Relaxed surfaces of WAlSi (Fdd2)

Miller indices refer to the conventional cell with roughly a = 4.7 Å, b = 8.7 Å, c = 8.2 Å. A slab's termination, or an adsorbate's site, needn't be the most stable one. Unless it was free, the lattice is the bulk crystal's, which may come from another functional.

A (010) slab (4 Al, 4 Si and 4 W atoms), relaxed in r2SCAN:
12
Lattice="4.7457 0 0 -2.3867 4.1019 0 0 0 21.2909" pbc="T T F"
Si 2.485 1.384 7.23
Al 0.174 2.72 7.186
W 0.214 0.027 7.577
W -0.188 4.07 9.48
Si -0.168 1.438 9.561
Al 2.229 2.641 9.576
Al 3.422 0.59 11.715
Si -1.362 3.489 11.73
W 1.005 2.019 11.811
W -0.98 2.078 13.714
Al 1.368 0.669 14.104
Si 1.292 3.435 14.061

A (010) slab with H added as an adsorbate (12 Al, 1 H, 12 Si and 12 W atoms), relaxed in r2SCAN with the first 18 atoms held:
37
Lattice="-0.0277 8.2038 0 -7.1047 -4.1019 0 0 0 21.2909" pbc="T T F"
Al -6.93 -1.382 5.936
Al -4.571 2.72 5.936
Al -2.212 6.822 5.936
Si -7.006 1.384 5.98
Si -2.26 1.384 5.98
Si -4.647 5.486 5.98
W -4.532 0.027 6.327
W -6.919 4.129 6.327
W -2.173 4.129 6.327
W -2.547 -0.032 8.23
W -4.934 4.07 8.23
W -0.188 4.07 8.23
Al -4.876 -1.461 8.326
Si -4.914 1.438 8.311
Si -0.168 1.438 8.311
Al -2.517 2.641 8.326
Si -2.555 5.54 8.311
Al -0.158 6.743 8.326
Al -6.06 0.603 10.427
Si -3.705 -0.625 10.493
Al -1.321 0.582 10.48
Si -6.111 3.478 10.469
Si -1.358 3.482 10.49
Al -3.696 4.703 10.474
W -1.359 6.106 10.523
W -6.096 -2.087 10.581
W -3.732 2.016 10.554
W -1.021 2.047 12.511
W -5.769 2.069 12.459
W -3.464 6.175 12.511
Si -5.749 -0.552 12.699
Si -3.476 3.427 12.804
Al -1.084 4.747 12.829
Si -1.134 7.429 12.774
Al -3.369 0.677 12.871
Al -5.818 4.749 12.866
H -6.993 -2.411 13.888

A (010) slab with H added as an adsorbate (12 Al, 1 H, 12 Si and 12 W atoms), relaxed in r2SCAN with the first 18 atoms held:
37
Lattice="-0.0277 8.2038 0 -7.1047 -4.1019 0 0 0 21.2909" pbc="T T F"
Al -6.93 -1.382 5.936
Al -4.571 2.72 5.936
Al -2.212 6.822 5.936
Si -7.006 1.384 5.98
Si -2.26 1.384 5.98
Si -4.647 5.486 5.98
W -4.532 0.027 6.327
W -6.919 4.129 6.327
W -2.173 4.129 6.327
W -2.547 -0.032 8.23
W -4.934 4.07 8.23
W -0.188 4.07 8.23
Al -4.876 -1.461 8.326
Si -4.914 1.438 8.311
Si -0.168 1.438 8.311
Al -2.517 2.641 8.326
Si -2.555 5.54 8.311
Al -0.158 6.743 8.326
Al -6.067 0.565 10.449
Al -3.688 4.669 10.441
W -6.045 -2.102 10.509
Si -3.716 -0.633 10.476
Al -1.296 0.637 10.496
Si -1.308 3.417 10.523
Si -6.122 3.491 10.467
W -3.762 2.005 10.576
W -1.378 6.114 10.564
W -5.75 2.064 12.432
W -3.374 6.142 12.455
Si -5.86 -0.716 12.73
W -1.147 2.052 12.669
Si -3.489 3.477 12.778
Al -5.863 4.757 12.825
Si -1.134 7.548 12.779
Al -3.457 0.609 12.876
Al -1.049 4.724 12.851
H -1.16 2.063 14.408

A (010) slab with N added as an adsorbate (12 Al, 1 N, 12 Si and 12 W atoms), relaxed in r2SCAN with the first 18 atoms held:
37
Lattice="-0.0277 8.2038 0 -7.1047 -4.1019 0 0 0 21.2909" pbc="T T F"
Al -6.93 -1.382 5.936
Al -4.571 2.72 5.936
Al -2.212 6.822 5.936
Si -7.006 1.384 5.98
Si -2.26 1.384 5.98
Si -4.647 5.486 5.98
W -4.532 0.027 6.327
W -6.919 4.129 6.327
W -2.173 4.129 6.327
W -2.547 -0.032 8.23
W -4.934 4.07 8.23
W -0.188 4.07 8.23
Al -4.876 -1.461 8.326
Si -4.914 1.438 8.311
Si -0.168 1.438 8.311
Al -2.517 2.641 8.326
Si -2.555 5.54 8.311
Al -0.158 6.743 8.326
Si -1.366 3.487 10.443
W -6.104 -2.097 10.546
Si -3.719 -0.623 10.495
Al -6.053 0.593 10.472
Al -1.329 0.567 10.462
Si -6.084 3.467 10.493
Al -3.697 4.701 10.455
W -3.711 1.999 10.566
W -1.356 6.115 10.567
W -0.935 2.096 12.408
W -5.729 2.067 12.517
W -3.381 6.229 12.543
Si -5.787 -0.673 12.818
Si -3.444 3.451 12.782
Al -0.938 4.71 12.788
Si -0.904 7.62 12.785
Al -5.716 4.8 12.866
Al -3.353 0.781 12.999
N -2.416 -0.781 13.711

A (010) slab with N added as an adsorbate (12 Al, 1 N, 12 Si and 12 W atoms), relaxed in r2SCAN with the first 18 atoms held:
37
Lattice="-0.0277 8.2038 0 -7.1047 -4.1019 0 0 0 21.2909" pbc="T T F"
Al -6.93 -1.382 5.936
Al -4.571 2.72 5.936
Al -2.212 6.822 5.936
Si -7.006 1.384 5.98
Si -2.26 1.384 5.98
Si -4.647 5.486 5.98
W -4.532 0.027 6.327
W -6.919 4.129 6.327
W -2.173 4.129 6.327
W -2.547 -0.032 8.23
W -4.934 4.07 8.23
W -0.188 4.07 8.23
Al -4.876 -1.461 8.326
Si -4.914 1.438 8.311
Si -0.168 1.438 8.311
Al -2.517 2.641 8.326
Si -2.555 5.54 8.311
Al -0.158 6.743 8.326
Al -1.268 0.567 10.437
Si -1.307 3.477 10.428
Al -3.704 4.649 10.442
W -6.088 -2.101 10.538
Si -3.707 -0.633 10.477
Al -6.018 0.599 10.497
W -3.644 1.975 10.543
Si -6.092 3.444 10.523
W -1.39 6.092 10.586
W -3.379 6.117 12.433
W -1.148 2.041 12.504
W -5.847 2.078 12.565
Si -3.522 3.396 12.731
Si -5.869 -0.721 12.768
Al -5.697 4.72 12.824
Al -3.52 0.566 12.907
Al -1.084 4.659 12.909
Si -1.103 7.125 13.076
N -1.549 0.569 13.588

A (010) slab (12 Al, 12 Si and 12 W atoms), relaxed in r2SCAN with the first 18 atoms held:
36
Lattice="-0.0277 8.2038 0 -7.1047 -4.1019 0 0 0 21.2909" pbc="T T F"
Al -6.93 -1.382 5.936
Al -4.571 2.72 5.936
Al -2.212 6.822 5.936
Si -7.006 1.384 5.98
Si -2.26 1.384 5.98
Si -4.647 5.486 5.98
W -4.532 0.027 6.327
W -6.919 4.129 6.327
W -2.173 4.129 6.327
W -2.547 -0.032 8.23
W -4.934 4.07 8.23
W -0.188 4.07 8.23
Al -4.876 -1.461 8.326
Si -4.914 1.438 8.311
Si -0.168 1.438 8.311
Al -2.517 2.641 8.326
Si -2.555 5.54 8.311
Al -0.158 6.743 8.326
Si -3.722 -0.614 10.479
Al -6.069 0.591 10.467
Al -1.323 0.588 10.466
Si -6.106 3.487 10.482
Si -1.362 3.485 10.48
Al -3.711 4.688 10.467
W -6.099 -2.084 10.559
W -3.737 2.016 10.557
W -1.384 6.118 10.562
W -5.734 2.079 12.47
W -0.982 2.076 12.466
W -3.367 6.18 12.463
Si -5.819 -0.665 12.81
Si -3.458 3.428 12.813
Si -1.097 7.54 12.814
Al -3.385 0.666 12.853
Al -5.765 4.77 12.852
Al -1.025 4.769 12.857

A (010) slab (12 Al, 12 Si and 12 W atoms), relaxed in HSE06+D4 with the first 18 atoms held:
36
Lattice="-0.0277 8.2038 0 -7.1047 -4.1019 0 0 0 21.2909" pbc="T T F"
Al -6.93 -1.382 5.936
Al -4.571 2.72 5.936
Al -2.212 6.822 5.936
Si -7.006 1.384 5.98
Si -2.26 1.384 5.98
Si -4.647 5.486 5.98
W -4.532 0.027 6.327
W -6.919 4.129 6.327
W -2.173 4.129 6.327
W -2.547 -0.032 8.23
W -4.934 4.07 8.23
W -0.188 4.07 8.23
Al -4.876 -1.461 8.326
Si -4.914 1.438 8.311
Si -0.168 1.438 8.311
Al -2.517 2.641 8.326
Si -2.555 5.54 8.311
Al -0.158 6.743 8.326
Al -6.068 0.575 10.434
Al -1.323 0.575 10.434
Al -3.709 4.677 10.434
Si -3.71 -0.611 10.452
Si -6.097 3.49 10.452
Si -1.351 3.49 10.452
W -6.106 -2.088 10.558
W -3.747 2.014 10.558
W -1.388 6.116 10.558
W -5.676 2.065 12.4
W -0.931 2.065 12.4
W -3.317 6.166 12.4
Si -5.796 -0.628 12.773
Al -3.35 0.637 12.819
Si -3.437 3.474 12.773
Al -5.737 4.739 12.819
Al -0.991 4.739 12.819
Si -1.078 7.575 12.773

A (010) slab with H added as an adsorbate (12 Al, 1 H, 12 Si and 12 W atoms), relaxed in HSE06+D4 with the first 18 atoms held:
37
Lattice="-0.0277 8.2038 0 -7.1047 -4.1019 0 0 0 21.2909" pbc="T T F"
Al -6.93 -1.382 5.936
Al -4.571 2.72 5.936
Al -2.212 6.822 5.936
Si -7.006 1.384 5.98
Si -2.26 1.384 5.98
Si -4.647 5.486 5.98
W -4.532 0.027 6.327
W -6.919 4.129 6.327
W -2.173 4.129 6.327
W -2.547 -0.032 8.23
W -4.934 4.07 8.23
W -0.188 4.07 8.23
Al -4.876 -1.461 8.326
Si -4.914 1.438 8.311
Si -0.168 1.438 8.311
Al -2.517 2.641 8.326
Si -2.555 5.54 8.311
Al -0.158 6.743 8.326
Al -6.062 0.596 10.397
Si -6.107 3.48 10.438
Si -3.693 -0.622 10.468
Al -1.324 0.574 10.452
W -3.742 2.018 10.548
Si -1.36 3.492 10.459
Al -3.692 4.705 10.455
W -1.36 6.104 10.506
W -6.109 -2.09 10.577
W -0.945 2.042 12.444
W -5.711 2.063 12.396
W -3.43 6.182 12.47
Si -5.713 -0.53 12.659
Si -1.102 7.445 12.735
Al -3.308 0.677 12.839
Si -3.467 3.45 12.78
Al -5.774 4.738 12.837
Al -1.047 4.737 12.785
H -6.931 -2.372 13.844

A (010) slab with N added as an adsorbate (12 Al, 1 N, 12 Si and 12 W atoms), relaxed in HSE06+D4 with the first 18 atoms held:
37
Lattice="-0.0277 8.2038 0 -7.1047 -4.1019 0 0 0 21.2909" pbc="T T F"
Al -6.93 -1.382 5.936
Al -4.571 2.72 5.936
Al -2.212 6.822 5.936
Si -7.006 1.384 5.98
Si -2.26 1.384 5.98
Si -4.647 5.486 5.98
W -4.532 0.027 6.327
W -6.919 4.129 6.327
W -2.173 4.129 6.327
W -2.547 -0.032 8.23
W -4.934 4.07 8.23
W -0.188 4.07 8.23
Al -4.876 -1.461 8.326
Si -4.914 1.438 8.311
Si -0.168 1.438 8.311
Al -2.517 2.641 8.326
Si -2.555 5.54 8.311
Al -0.158 6.743 8.326
Al -1.33 0.558 10.437
Si -1.356 3.485 10.417
Al -3.692 4.695 10.428
W -6.109 -2.102 10.522
Si -3.715 -0.62 10.466
Al -6.046 0.585 10.45
W -3.719 1.993 10.543
Si -6.073 3.46 10.466
W -1.36 6.107 10.552
W -0.893 2.094 12.35
W -5.698 2.063 12.473
W -3.341 6.233 12.493
Si -3.418 3.452 12.735
Si -0.891 7.618 12.734
Si -5.737 -0.687 12.777
Al -0.897 4.704 12.755
Al -5.694 4.8 12.826
Al -3.322 0.781 12.953
N -2.399 -0.791 13.663
